Relaxed structures from a DFT study of S on N's site at the threading mixed (a+c) dislocation in GaN (P63mc)

They can include metastable forms and reference structures, such as a clean host or a free molecule. Learned potentials proposed many of the starting structures, and made any amorphous part.

The defect in the dipole's cell (Ga336N335S, charge +1), relaxed in r2SCAN:
672
Lattice="19.2073 -19.3712 2.4399 18.9034 19.3712 -3.2153 0 0 10.3674" pbc="T T T"
N 16.954 11.995 -1.871
N 21.711 9.216 -1.774
N 20.169 11.986 -1.76
N 23.337 11.995 -1.792
N 15.479 14.842 -1.823
N 18.725 14.771 -1.664
Ga 13.678 10.159 -1.554
N 21.92 14.763 -1.639
Ga 28.058 7.447 -1.493
N 17.442 17.576 -1.451
Ga 26.45 10.167 -1.367
N 20.625 17.536 -1.437
Ga 16.893 10.116 -1.278
Ga 15.34 12.941 -1.324
Ga 24.914 7.427 -1.189
Ga 23.299 10.16 -1.176
Ga 24.937 12.918 -1.184
Ga 26.627 4.711 -1.124
Ga 18.545 7.351 -1.141
Ga 21.755 7.391 -1.082
Ga 20.113 10.134 -1.149
Ga 18.574 12.899 -1.132
Ga 21.774 12.908 -1.091
Ga 17.156 15.699 -1.006
Ga 20.328 4.614 -0.911
Ga 23.502 4.651 -0.936
Ga 20.36 15.672 -0.942
Ga 28.576 2.086 -0.807
Ga 32.184 1.27 -0.715
Ga 25.445 1.908 -0.69
Ga 19.083 18.452 -0.718
Ga 35.332 0.967 -0.647
Ga 19.136 1.824 -0.622
Ga 22.292 1.865 -0.629
N 32.598 4.734 -0.353
Ga 21.056 -0.928 -0.293
Ga 24.215 -0.895 -0.321
Ga 27.355 -0.821 -0.35
N 7.082 4.64 -0.281
Ga 12.849 0.538 -0.126
Ga 34.236 3.796 -0.142
N 10.355 4.574 -0.112
N 8.864 7.394 -0.064
Ga 26.21 -3.645 0.021
Ga 9.881 0.841 0.031
Ga 3.567 0.918 0.047
Ga 6.731 0.912 0.037
N 31.319 -4.394 0.118
N 10.526 10.204 0.097
Ga 29.484 -3.572 0.231
N 12.12 7.321 0.219
Ga 16.796 -3.794 0.32
Ga 5.448 3.694 0.262
Ga 8.656 3.662 0.331
S 29.682 4.666 0.335
N 13.721 4.404 0.406
N 13.723 10.177 0.418
Ga 7.213 6.466 0.453
N 27.987 7.477 0.453
Ga 11.927 3.572 0.558
Ga 10.429 6.41 0.64
N 15.328 7.282 0.59
N 26.399 10.19 0.577
N 15.374 12.968 0.644
Ga 31.275 -6.301 0.723
N 12.203 -4.765 0.729
N 16.916 10.123 0.687
Ga 15.404 -6.576 0.839
N 26.561 4.669 0.834
N 18.563 7.332 0.822
N 24.9 7.412 0.757
N 20.114 10.136 0.808
N 23.279 10.165 0.774
N 18.572 12.917 0.827
N 24.891 12.949 0.764
N 10.644 -7.431 0.891
Ga 31.582 3.614 0.909
N 17.122 4.504 0.927
N 21.758 7.377 0.872
Ga 12.083 9.2 0.865
N 21.749 12.928 0.863
N 33.472 -1.652 0.979
N 20.35 4.583 1.049
N 23.494 4.626 1.016
Ga 13.673 6.286 1.018
Ga 29.659 6.799 0.988
N 17.133 15.727 0.953
N 20.323 15.704 1.014
Ga 13.857 -9.254 1.082
Ga 28.009 9.302 1.071
Ga 13.698 12.046 1.069
N 7.55 -7.385 1.239
Ga 13.847 -4.054 1.189
Ga 33.117 -3.568 1.217
N 32.076 1.69 1.183
N 28.581 1.921 1.169
Ga 15.277 9.171 1.187
N 19.043 18.492 1.234
Ga 12.278 -6.575 1.34
N 9.223 -4.663 1.268
N 35.309 1.037 1.321
N 19.165 1.781 1.337
N 22.325 1.834 1.33
N 25.477 1.869 1.274
Ga 26.507 6.525 1.332
Ga 24.877 9.251 1.349
Ga 16.935 11.979 1.346
N 30.312 -0.558 1.398
N 16.009 1.637 1.352
Ga 16.95 6.399 1.404
Ga 18.509 9.199 1.403
Ga 23.339 11.994 1.441
Ga 15.455 14.795 1.391
Ga 10.698 -9.23 1.513
N 6.157 -4.606 1.494
Ga 23.365 6.485 1.526
Ga 21.714 9.228 1.457
Ga 20.157 11.977 1.466
N 11.199 -1.983 1.564
N 24.246 -0.932 1.636
N 27.369 -0.903 1.606
Ga 15.595 3.51 1.583
Ga 27.98 3.66 1.569
Ga 20.184 6.453 1.55
Ga 18.705 14.742 1.558
Ga 21.902 14.746 1.59
N 8.055 -1.848 1.682
N 14.763 -1.367 1.704
N 17.906 -1.056 1.723
N 21.084 -0.967 1.664
Ga 35.141 -0.851 1.737
Ga 18.798 3.652 1.745
Ga 25.07 3.728 1.69
Ga 9.163 -6.499 1.783
N 4.892 -1.832 1.756
N 12.831 0.569 1.803
Ga 21.971 3.698 1.774
N 34.137 3.894 1.818
Ga 17.438 17.531 1.774
Ga 20.604 17.511 1.791
Ga 10.829 -3.82 1.85
N 23.037 -3.717 1.946
Ga 32.068 -0.776 1.911
N 19.879 -3.75 2.022
N 26.239 -3.696 1.983
N 3.587 0.942 2.002
N 6.754 0.939 1.992
N 9.895 0.883 1.982
Ga 27.089 0.953 2.001
Ga 30.265 1.342 2.006
N 23.075 -14.726 2.121
Ga 7.764 -3.706 2.133
Ga 17.666 0.83 2.104
Ga 20.796 0.907 2.081
Ga 23.945 0.939 2.052
Ga 33.831 2.045 2.124
N 19.915 -14.72 2.189
N 21.628 -6.489 2.19
N 24.819 -6.47 2.171
N 29.506 -3.568 2.173
Ga 14.652 0.577 2.249
N 5.47 3.718 2.219
N 21.635 -11.98 2.27
N 24.831 -11.971 2.251
N 23.273 -9.229 2.261
N 26.49 -9.203 2.319
N 28.06 -6.408 2.321
N 16.776 -3.877 2.256
Ga 4.628 -3.69 2.251
N 8.686 3.698 2.293
N 16.828 -14.642 2.377
N 18.483 -11.961 2.435
N 20.1 -9.244 2.362
N 18.479 -6.535 2.376
Ga 19.555 -1.885 2.441
Ga 22.712 -1.848 2.385
Ga 25.865 -1.827 2.381
Ga 29.023 -1.701 2.352
Ga 12.877 -1.399 2.406
Ga 9.703 -1.002 2.385
Ga 6.518 -0.93 2.449
N 7.235 6.486 2.413
Ga 19.607 -18.455 2.518
Ga 16.393 -2.031 2.533
Ga 3.345 -0.924 2.485
N 11.961 3.596 2.517
N 16.943 -9.252 2.627
N 10.465 6.429 2.606
Ga 21.487 -15.686 2.722
N 31.344 -6.298 2.701
Ga 21.493 -4.625 2.691
Ga 24.664 -4.6 2.668
Ga 11.562 1.699 2.715
Ga 2.039 1.847 2.729
Ga 5.21 1.85 2.709
Ga 8.383 1.817 2.724
N 31.12 3.816 2.732
Ga 18.364 -15.678 2.836
N 15.333 -11.94 2.776
Ga 23.238 -7.378 2.845
N 15.349 -6.547 2.777
Ga 27.925 -4.512 2.792
N 12.119 9.195 2.837
Ga 20.07 -12.917 2.942
Ga 23.228 -12.909 2.852
Ga 21.701 -10.155 2.939
Ga 24.877 -10.13 2.911
Ga 26.443 -7.336 2.899
Ga 18.392 -4.681 2.86
Ga 7.101 4.612 2.941
Ga 32.69 4.796 2.947
N 29.55 6.596 2.885
Ga 28.086 -10.118 3.035
N 13.807 -9.216 3.02
Ga 20.093 -7.408 2.953
N 13.728 -3.775 3.007
N 13.735 6.296 2.996
N 27.965 9.263 3.011
N 13.719 12.062 3.042
Ga 18.56 -10.156 3.123
Ga 29.679 -7.281 3.138
Ga 10.36 4.53 3.101
Ga 16.951 -12.872 3.187
N 12.234 -11.854 3.218
Ga 16.973 -7.434 3.24
N 33.116 -3.528 3.179
Ga 8.852 7.376 3.153
N 15.308 9.17 3.159
N 12.217 -6.521 3.28
Ga 15.322 -4.709 3.333
N 26.45 6.491 3.273
N 24.851 9.235 3.295
Ga 10.49 10.187 3.31
N 16.954 11.993 3.312
Ga 31.381 -4.447 3.365
N 28.084 3.735 3.438
N 16.977 6.379 3.369
Ga 12.08 7.295 3.429
N 18.524 9.195 3.364
N 21.709 9.216 3.41
N 20.169 11.984 3.424
N 23.336 11.996 3.391
N 15.477 14.839 3.363
Ga 15.421 -10.141 3.458
N 10.643 -9.201 3.455
N 15.535 3.519 3.522
Ga 29.691 4.776 3.521
N 20.178 6.428 3.507
N 23.336 6.449 3.477
N 18.728 14.766 3.519
N 21.921 14.762 3.545
Ga 13.824 -12.849 3.604
N 25.054 3.678 3.636
Ga 13.755 4.415 3.641
Ga 13.678 10.158 3.63
Ga 13.851 -7.422 3.679
N 9.103 -6.46 3.726
N 35.114 -0.815 3.684
N 18.762 3.621 3.703
N 21.936 3.654 3.727
Ga 28.024 7.481 3.705
N 20.629 17.534 3.747
N 17.454 17.566 3.732
N 10.734 -3.737 3.785
N 32.095 -0.57 3.789
Ga 15.294 7.288 3.801
Ga 26.444 10.177 3.822
Ga 12.298 -10.062 3.883
N 30.258 1.299 3.936
Ga 16.893 10.116 3.905
Ga 15.34 12.941 3.859
Ga 12.351 -4.718 3.975
N 20.747 0.859 4.033
N 23.895 0.89 4.006
N 27.063 0.951 3.951
Ga 18.544 7.351 4.043
Ga 24.906 7.431 3.993
Ga 20.113 10.133 4.035
Ga 23.296 10.162 4.008
Ga 24.935 12.922 4
Ga 10.71 -7.403 4.135
N 7.698 -3.658 4.079
N 17.619 0.789 4.053
N 33.829 2.092 4.065
Ga 17.076 4.555 4.14
Ga 26.58 4.733 4.088
Ga 21.752 7.391 4.102
Ga 18.574 12.896 4.051
Ga 21.773 12.908 4.093
N 4.576 -3.652 4.202
Ga 33.489 -1.729 4.22
N 14.615 0.549 4.182
Ga 17.157 15.693 4.175
Ga 20.36 15.67 4.241
N 22.664 -1.897 4.339
N 25.826 -1.864 4.335
N 28.967 -1.776 4.301
N 12.823 -1.326 4.342
N 9.644 -0.951 4.344
Ga 20.324 4.615 4.275
Ga 23.491 4.65 4.256
N 19.505 -1.938 4.395
N 3.295 -0.883 4.438
N 6.46 -0.884 4.404
Ga 28.576 2.052 4.397
N 19.613 -18.419 4.475
Ga 7.572 -7.376 4.48
Ga 9.253 -4.685 4.512
N 16.39 -2.111 4.484
Ga 35.334 0.976 4.542
Ga 32.173 1.289 4.536
Ga 25.44 1.907 4.498
Ga 19.087 18.45 4.464
N 21.445 -4.665 4.643
N 24.641 -4.629 4.627
Ga 15.984 1.712 4.574
Ga 19.135 1.824 4.562
Ga 22.29 1.865 4.557
N 21.494 -15.662 4.675
Ga 6.15 -4.619 4.73
Ga 30.304 -0.537 4.691
N 11.499 1.783 4.673
N 1.993 1.887 4.682
N 5.166 1.89 4.663
N 8.343 1.865 4.68
N 18.341 -15.641 4.785
N 23.235 -12.893 4.806
N 23.22 -7.391 4.799
N 18.316 -4.736 4.805
N 27.921 -4.559 4.762
Ga 11.147 -2.069 4.797
N 20.06 -12.901 4.891
N 21.686 -10.152 4.89
N 24.883 -10.126 4.869
N 20.048 -7.427 4.9
N 26.449 -7.349 4.863
Ga 8.024 -1.881 4.909
Ga 14.734 -1.283 4.941
Ga 17.883 -0.995 4.945
Ga 21.056 -0.928 4.891
Ga 24.213 -0.897 4.865
Ga 27.349 -0.831 4.851
N 7.081 4.64 4.902
N 32.645 4.857 4.864
N 28.112 -10.116 5.001
Ga 4.866 -1.853 4.984
N 16.919 -12.849 5.128
N 18.524 -10.155 5.068
N 29.718 -7.293 5.111
Ga 12.849 0.538 5.057
Ga 34.197 3.793 5.076
N 10.355 4.574 5.072
N 8.864 7.394 5.12
Ga 18.08 -17.501 5.237
N 16.906 -7.457 5.182
Ga 23.01 -3.684 5.173
Ga 26.211 -3.65 5.207
Ga 9.881 0.841 5.214
Ga 3.567 0.918 5.231
Ga 6.731 0.912 5.221
N 15.203 -4.802 5.27
N 31.32 -4.399 5.306
Ga 19.864 -3.709 5.255
N 10.525 10.204 5.281
Ga 19.958 -14.754 5.425
Ga 23.109 -14.753 5.351
N 15.368 -10.133 5.398
Ga 21.627 -6.463 5.423
Ga 24.801 -6.441 5.398
Ga 29.489 -3.58 5.425
Ga 5.447 3.694 5.445
N 12.12 7.322 5.403
N 13.776 -12.783 5.545
Ga 21.666 -11.991 5.503
Ga 24.841 -11.981 5.477
Ga 23.279 -9.219 5.492
Ga 26.476 -9.199 5.542
Ga 28.022 -6.392 5.541
Ga 16.796 -3.793 5.503
Ga 8.655 3.662 5.514
N 29.549 4.825 5.473
Ga 16.865 -14.693 5.628
Ga 20.127 -9.235 5.599
N 13.77 -7.462 5.618
Ga 18.503 -6.502 5.616
N 13.72 4.405 5.589
Ga 7.213 6.466 5.637
N 27.974 7.486 5.638
N 13.722 10.178 5.603
Ga 18.539 -11.978 5.676
Ga 11.927 3.572 5.742
N 12.209 -10.112 5.824
Ga 31.22 4.121 5.828
Ga 10.429 6.41 5.823
N 15.328 7.282 5.774
N 26.405 10.19 5.767
N 15.375 12.965 5.827
Ga 16.998 -9.249 5.867
Ga 31.277 -6.304 5.909
N 12.204 -4.761 5.913
N 24.891 7.421 5.94
N 16.916 10.122 5.871
N 24.892 12.949 5.949
Ga 15.422 -11.938 6.001
Ga 15.405 -6.573 6.023
N 26.567 4.704 6.015
N 18.564 7.331 6.006
Ga 12.083 9.2 6.049
N 20.114 10.135 5.992
N 23.277 10.169 5.958
N 18.572 12.916 6.011
N 21.748 12.929 6.046
N 10.643 -7.424 6.074
N 17.124 4.504 6.111
Ga 29.615 6.643 6.06
N 21.758 7.376 6.056
N 17.134 15.723 6.136
N 33.482 -1.667 6.169
N 20.356 4.582 6.234
N 23.513 4.624 6.206
Ga 13.673 6.286 6.202
N 20.323 15.703 6.198
Ga 13.856 -9.246 6.269
N 28.635 2 6.331
Ga 28.019 9.292 6.262
Ga 13.697 12.048 6.253
N 7.547 -7.379 6.423
Ga 13.847 -4.05 6.373
Ga 33.123 -3.55 6.416
Ga 15.277 9.171 6.371
N 19.039 18.49 6.418
Ga 12.303 -11.893 6.493
Ga 12.278 -6.57 6.524
N 9.223 -4.66 6.451
N 35.36 1.02 6.498
N 32.235 1.319 6.478
N 16.01 1.636 6.535
N 19.167 1.781 6.521
N 22.33 1.834 6.514
N 25.489 1.877 6.453
Ga 28.16 3.826 6.548
Ga 26.499 6.547 6.52
Ga 24.876 9.256 6.532
Ga 16.935 11.978 6.529
N 30.292 -0.549 6.605
Ga 16.95 6.399 6.587
Ga 18.509 9.199 6.587
Ga 21.714 9.228 6.641
Ga 23.338 11.996 6.625
Ga 15.457 14.791 6.572
Ga 10.692 -9.222 6.695
N 6.157 -4.604 6.678
N 11.199 -1.981 6.747
Ga 20.185 6.452 6.734
Ga 23.366 6.484 6.71
Ga 20.157 11.977 6.65
Ga 18.705 14.742 6.741
N 21.085 -0.966 6.848
N 24.245 -0.927 6.819
N 27.371 -0.861 6.798
Ga 15.599 3.509 6.768
Ga 21.902 14.747 6.774
N 4.894 -1.831 6.94
N 8.055 -1.847 6.865
N 14.762 -1.368 6.887
N 17.906 -1.057 6.907
Ga 35.149 -0.862 6.913
Ga 18.803 3.652 6.929
Ga 25.117 3.733 6.878
Ga 9.162 -6.495 6.967
Ga 10.829 -3.817 7.034
Ga 32.114 -0.591 7.036
N 12.832 0.57 6.987
Ga 21.984 3.698 6.957
N 34.171 3.853 7.008
Ga 17.432 17.528 6.955
Ga 20.602 17.511 6.974
N 23.037 -3.714 7.129
N 18.039 -17.457 7.189
N 19.88 -3.748 7.206
N 26.243 -3.681 7.167
N 3.593 0.942 7.186
N 6.756 0.94 7.175
N 9.896 0.883 7.166
Ga 23.96 0.946 7.232
Ga 27.141 1.025 7.169
Ga 30.349 1.466 7.173
N 23.073 -14.725 7.305
Ga 7.763 -3.704 7.317
Ga 17.668 0.83 7.288
Ga 20.801 0.909 7.264
Ga 33.858 2.004 7.284
N 19.908 -14.719 7.373
N 24.831 -11.971 7.435
N 23.274 -9.227 7.445
N 21.629 -6.487 7.374
N 24.82 -6.464 7.355
N 16.776 -3.878 7.44
Ga 4.628 -3.689 7.435
N 29.509 -3.571 7.368
Ga 14.653 0.577 7.432
N 5.473 3.719 7.402
N 21.636 -11.98 7.454
N 20.101 -9.243 7.545
N 26.49 -9.202 7.503
N 28.059 -6.407 7.505
Ga 29.04 -1.683 7.525
N 8.687 3.698 7.477
N 16.8 -14.649 7.57
N 18.485 -11.961 7.62
N 18.482 -6.532 7.559
Ga 19.555 -1.884 7.624
Ga 22.714 -1.844 7.568
Ga 25.874 -1.802 7.56
Ga 12.876 -1.397 7.59
Ga 9.703 -1.001 7.569
Ga 6.519 -0.929 7.632
N 31.125 3.711 7.628
N 7.235 6.487 7.597
Ga 19.606 -18.452 7.702
Ga 16.392 -2.032 7.717
Ga 3.347 -0.924 7.668
N 11.962 3.596 7.701
N 16.951 -9.241 7.809
N 10.466 6.429 7.79
Ga 21.482 -15.685 7.905
N 15.357 -11.907 7.947
N 31.343 -6.297 7.886
Ga 21.494 -4.624 7.874
Ga 24.668 -4.591 7.85
Ga 11.563 1.699 7.898
Ga 2.047 1.846 7.912
Ga 8.384 1.818 7.908
Ga 5.213 1.85 7.892
Ga 18.351 -15.674 8.018
Ga 23.227 -12.909 8.036
Ga 23.24 -7.375 8.028
N 15.347 -6.55 7.961
Ga 18.393 -4.678 8.045
Ga 27.924 -4.508 7.975
N 29.567 6.557 7.999
N 12.119 9.196 8.021
Ga 20.071 -12.917 8.126
Ga 21.702 -10.154 8.123
Ga 24.877 -10.129 8.095
Ga 20.094 -7.407 8.137
Ga 26.443 -7.334 8.083
Ga 7.103 4.613 8.124
Ga 32.702 4.663 8.074
Ga 28.086 -10.118 8.219
N 13.798 -9.224 8.208
N 13.729 -3.775 8.192
N 13.735 6.296 8.18
N 27.977 9.242 8.204
N 13.719 12.064 8.226
Ga 18.561 -10.155 8.307
Ga 29.678 -7.28 8.321
Ga 10.361 4.53 8.284
Ga 8.852 7.376 8.337
N 15.308 9.171 8.342
Ga 16.951 -12.873 8.366
N 12.232 -11.871 8.421
Ga 16.977 -7.427 8.425
N 33.117 -3.534 8.375
N 12.216 -6.52 8.463
Ga 15.321 -4.711 8.517
Ga 31.366 -4.436 8.536
N 28.106 3.749 8.5
Ga 29.756 4.719 8.466
N 26.459 6.489 8.466
N 18.524 9.195 8.548
N 24.853 9.232 8.479
Ga 10.49 10.188 8.493
Ga 15.431 -10.12 8.644
N 10.638 -9.199 8.636
N 16.978 6.379 8.553
Ga 12.08 7.295 8.613
N 15.537 3.519 8.706
N 20.18 6.428 8.691
N 23.341 6.451 8.661
Ga 13.872 -12.753 8.834
N 25.071 3.682 8.825
Ga 13.755 4.415 8.825
Ga 13.847 -7.427 8.862
N 9.103 -6.459 8.91
N 35.104 -0.825 8.867
N 18.764 3.621 8.887
N 21.943 3.655 8.91
N 10.734 -3.736 8.97
N 32.083 -0.573 8.979
Ga 15.294 7.288 8.984
Ga 12.276 -10.076 9.074
N 27.072 0.973 9.129
N 30.257 1.333 9.106
Ga 12.351 -4.719 9.159
N 17.62 0.788 9.237
N 20.749 0.859 9.217
N 23.899 0.893 9.188
N 33.849 2.083 9.234
Ga 10.71 -7.404 9.319
N 7.698 -3.657 9.263
Ga 17.078 4.555 9.324
N 4.576 -3.652 9.386
Ga 33.465 -1.74 9.37
N 14.616 0.548 9.365
N 22.665 -1.895 9.523
N 25.828 -1.855 9.515
N 28.97 -1.768 9.485
N 12.823 -1.325 9.526
N 9.644 -0.95 9.528
N 19.505 -1.939 9.579
N 3.293 -0.883 9.622
N 6.46 -0.884 9.588
N 19.629 -18.423 9.658
Ga 7.574 -7.377 9.664
Ga 9.253 -4.685 9.695
N 16.39 -2.111 9.668
N 21.444 -4.665 9.826
N 24.642 -4.625 9.809
Ga 30.311 -0.521 9.822
Ga 15.985 1.711 9.758
N 5.166 1.89 9.847
N 21.501 -15.663 9.858
Ga 6.15 -4.619 9.914
N 27.919 -4.556 9.944
N 11.499 1.783 9.856
N 1.994 1.886 9.867
N 8.344 1.865 9.864
N 18.358 -15.646 9.966
N 23.236 -12.892 9.99
N 23.22 -7.39 9.983
N 26.449 -7.348 10.046
N 18.315 -4.738 9.989
Ga 11.147 -2.068 9.981
N 20.06 -12.901 10.076
N 21.686 -10.152 10.074
N 24.883 -10.125 10.052
N 20.047 -7.428 10.084
Ga 8.024 -1.881 10.092
Ga 14.734 -1.284 10.125
Ga 17.883 -0.995 10.129
N 28.112 -10.115 10.185
Ga 4.865 -1.853 10.168
N 16.915 -12.857 10.308
N 18.522 -10.158 10.251
N 29.718 -7.291 10.295
Ga 18.098 -17.507 10.42
N 16.903 -7.466 10.368
Ga 19.863 -3.711 10.439
Ga 23.01 -3.683 10.356
Ga 23.112 -14.752 10.534
N 15.203 -4.805 10.454
Ga 19.966 -14.755 10.607
N 15.363 -10.158 10.586
Ga 21.626 -6.463 10.606
Ga 24.801 -6.439 10.581
Ga 21.666 -11.991 10.687
Ga 24.842 -11.98 10.661
Ga 23.279 -9.219 10.675
Ga 26.476 -9.198 10.725
Ga 28.021 -6.39 10.724
Ga 16.883 -14.704 10.804
N 13.775 -12.85 10.765
Ga 20.125 -9.236 10.783
N 13.77 -7.468 10.801
Ga 18.5 -6.507 10.801
Ga 18.535 -11.982 10.858
N 12.212 -10.123 11.011
Ga 16.992 -9.261 11.053
Ga 15.417 -11.967 11.206
Ga 12.291 -11.916 11.646
N 18.042 -17.461 12.377
